Relaxed structures: Cmcm BaPd(010) on Fm-3m Au(111)

6 cells of BaPd(010) on 16 of Au(111), with [102] along [2-1-1]; the film is strained by +0.5% and −4.2% in the plane and +2.5% along its normal. The learned potential PET-MAD placed the film on the substrate, for up to three pairs of terminations. DFT then relaxed up to 6 Å on each side of the interface, with the rest of the substrate held and the rest of the film rigid, and the same atoms of each slab alone.

The interface (80 Au, 24 Ba and 24 Pd atoms), relaxed in r2SCAN+rVV10:
128
Lattice="-8.722 5.0357 0 -10.1757 -7.5535 0 0 0 35.84" pbc="T T F"
Au -10.174 -5.878 7.086
Au -14.535 -3.36 7.086
Au -11.628 -3.36 7.086
Au -8.721 -3.36 7.086
Au -5.813 -3.36 7.086
Au -15.989 -0.842 7.086
Au -13.082 -0.842 7.086
Au -10.174 -0.842 7.086
Au -7.267 -0.842 7.086
Au -4.36 -0.842 7.086
Au -1.452 -0.842 7.086
Au -11.628 1.676 7.086
Au -8.721 1.676 7.086
Au -5.813 1.676 7.086
Au -2.906 1.676 7.086
Au -7.267 4.194 7.086
Au -11.629 -5.04 9.514
Au -8.722 -5.04 9.514
Au -15.99 -2.522 9.514
Au -13.083 -2.522 9.514
Au -10.176 -2.522 9.514
Au -7.268 -2.522 9.514
Au -4.361 -2.522 9.514
Au -14.537 -0.004 9.514
Au -11.629 -0.004 9.514
Au -8.722 -0.004 9.514
Au -5.815 -0.004 9.514
Au -2.907 -0.004 9.514
Au -10.176 2.514 9.514
Au -7.268 2.514 9.514
Au -4.361 2.514 9.514
Au -8.722 5.032 9.514
Au -13.083 -4.196 11.885
Au -10.176 -4.196 11.885
Au -7.268 -4.196 11.885
Au -17.444 -1.679 11.885
Au -14.537 -1.679 11.885
Au -11.629 -1.679 11.885
Au -8.722 -1.679 11.885
Au -5.815 -1.679 11.885
Au -2.907 -1.679 11.885
Au -13.083 0.839 11.885
Au -10.176 0.839 11.885
Au -7.268 0.839 11.885
Au -4.361 0.839 11.885
Au -1.454 0.839 11.885
Au -8.722 3.357 11.885
Au -5.815 3.357 11.885
Au -10.209 -5.847 14.243
Au -16.028 -0.855 14.213
Au -10.2 -0.851 14.203
Au -7.28 -0.882 14.211
Au -1.479 -0.883 14.195
Au -13.087 -0.802 14.227
Au -4.375 -0.834 14.222
Au -5.847 1.686 14.25
Au -7.22 4.164 14.247
Au -13.066 -5.842 14.253
Au -11.606 -3.392 14.264
Au -14.528 -3.345 14.259
Au -8.702 -3.35 14.319
Au -5.845 -3.35 14.267
Au -11.595 1.668 14.307
Au -8.717 1.764 14.266
Au -8.74 0.074 16.405
Au -8.747 4.951 16.411
Au -5.897 0.008 16.545
Au -2.86 0.011 16.521
Au -8.78 -5.049 16.636
Au -13.014 -2.482 16.55
Au -4.393 -2.511 16.593
Au -14.642 -0.015 16.566
Au -4.354 2.513 16.602
Au -16.047 -2.501 16.741
Au -10.158 -2.507 16.66
Au -11.595 -0.008 16.724
Au -7.155 2.482 17.27
Au -10.337 2.561 17.339
Au -11.703 -5.164 17.41
Au -7.183 -2.404 17.402
Ba -4.32 -0.015 19.305
Ba -14.084 -3.304 19.393
Ba -8.907 0.297 19.412
Ba -13.455 0.77 19.391
Ba -8.457 4.725 19.416
Ba -9.412 -3.793 19.514
Pd -6.427 2.316 20.078
Pd -10.942 2.7 20.133
Pd -12.006 -5.575 20.216
Pd -6.815 -2.001 20.205
Pd -11.431 -1.494 20.625
Pd -16.104 -1.049 20.632
Pd -4.511 -2.105 21.804
Pd -4.143 2.08 21.794
Pd -8.672 2.506 21.841
Pd -9.76 -5.881 22.014
Pd -9.053 -1.7 22.008
Pd -13.766 -1.27 22.036
Ba -2.047 -0.234 22.692
Ba -6.592 0.213 22.683
Ba -7.063 -3.965 22.816
Ba -11.75 -3.611 22.813
Ba -16.354 -3.225 22.776
Ba -11.179 0.676 22.778
Ba -9.649 -5.888 25.404
Ba -4.561 -2.111 25.404
Ba -9.165 -1.691 25.404
Ba -13.768 -1.272 25.404
Ba -4.077 2.086 25.404
Ba -8.68 2.505 25.404
Pd -7.102 -3.993 26.253
Pd -11.705 -3.573 26.253
Pd -16.309 -3.154 26.253
Pd -2.014 -0.216 26.253
Pd -6.617 0.203 26.253
Pd -11.221 0.623 26.253
Pd -9.399 -3.792 27.801
Pd -14.003 -3.372 27.801
Pd -4.311 -0.015 27.801
Pd -8.915 0.404 27.801
Pd -13.518 0.824 27.801
Pd -8.43 4.601 27.801
Ba -11.94 -5.677 28.788
Ba -6.852 -1.9 28.788
Ba -11.455 -1.481 28.788
Ba -16.059 -1.061 28.788
Ba -6.368 2.296 28.788
Ba -10.971 2.716 28.788

The strained slab of Cmcm BaPd(010) alone (24 Ba and 24 Pd atoms), relaxed in r2SCAN+rVV10:
48
Lattice="-8.722 5.0357 0 -10.1757 -7.5535 0 0 0 23.04" pbc="T T F"
Ba -9.389 -3.805 6.823
Ba -13.99 -3.386 6.824
Ba -4.302 -0.029 6.817
Ba -8.906 0.39 6.822
Ba -13.511 0.81 6.825
Ba -8.421 4.586 6.819
Pd -11.947 -5.7 7.794
Pd -6.852 -1.917 7.795
Pd -11.457 -1.501 7.807
Pd -16.062 -1.078 7.804
Pd -6.372 2.277 7.797
Pd -10.974 2.697 7.798
Pd -9.645 -5.898 9.359
Pd -4.552 -2.125 9.36
Pd -9.151 -1.708 9.361
Pd -13.759 -1.285 9.36
Pd -4.07 2.073 9.357
Pd -8.672 2.493 9.358
Ba -7.094 -4.017 10.197
Ba -11.694 -3.597 10.196
Ba -16.302 -3.173 10.195
Ba -2.006 -0.237 10.196
Ba -6.607 0.179 10.197
Ba -11.209 0.598 10.196
Ba -9.64 -5.911 12.838
Ba -4.553 -2.134 12.838
Ba -9.156 -1.714 12.838
Ba -13.759 -1.295 12.838
Ba -4.068 2.062 12.838
Ba -8.671 2.482 12.838
Pd -7.093 -4.016 13.687
Pd -11.697 -3.596 13.687
Pd -16.3 -3.177 13.687
Pd -2.005 -0.239 13.687
Pd -6.609 0.18 13.687
Pd -11.212 0.6 13.687
Pd -9.391 -3.815 15.235
Pd -13.994 -3.396 15.235
Pd -4.303 -0.039 15.235
Pd -8.906 0.381 15.235
Pd -13.509 0.801 15.235
Pd -8.421 4.577 15.235
Ba -11.931 -5.7 16.223
Ba -6.843 -1.923 16.223
Ba -11.447 -1.504 16.223
Ba -16.05 -1.084 16.223
Ba -6.359 2.273 16.223
Ba -10.962 2.693 16.223
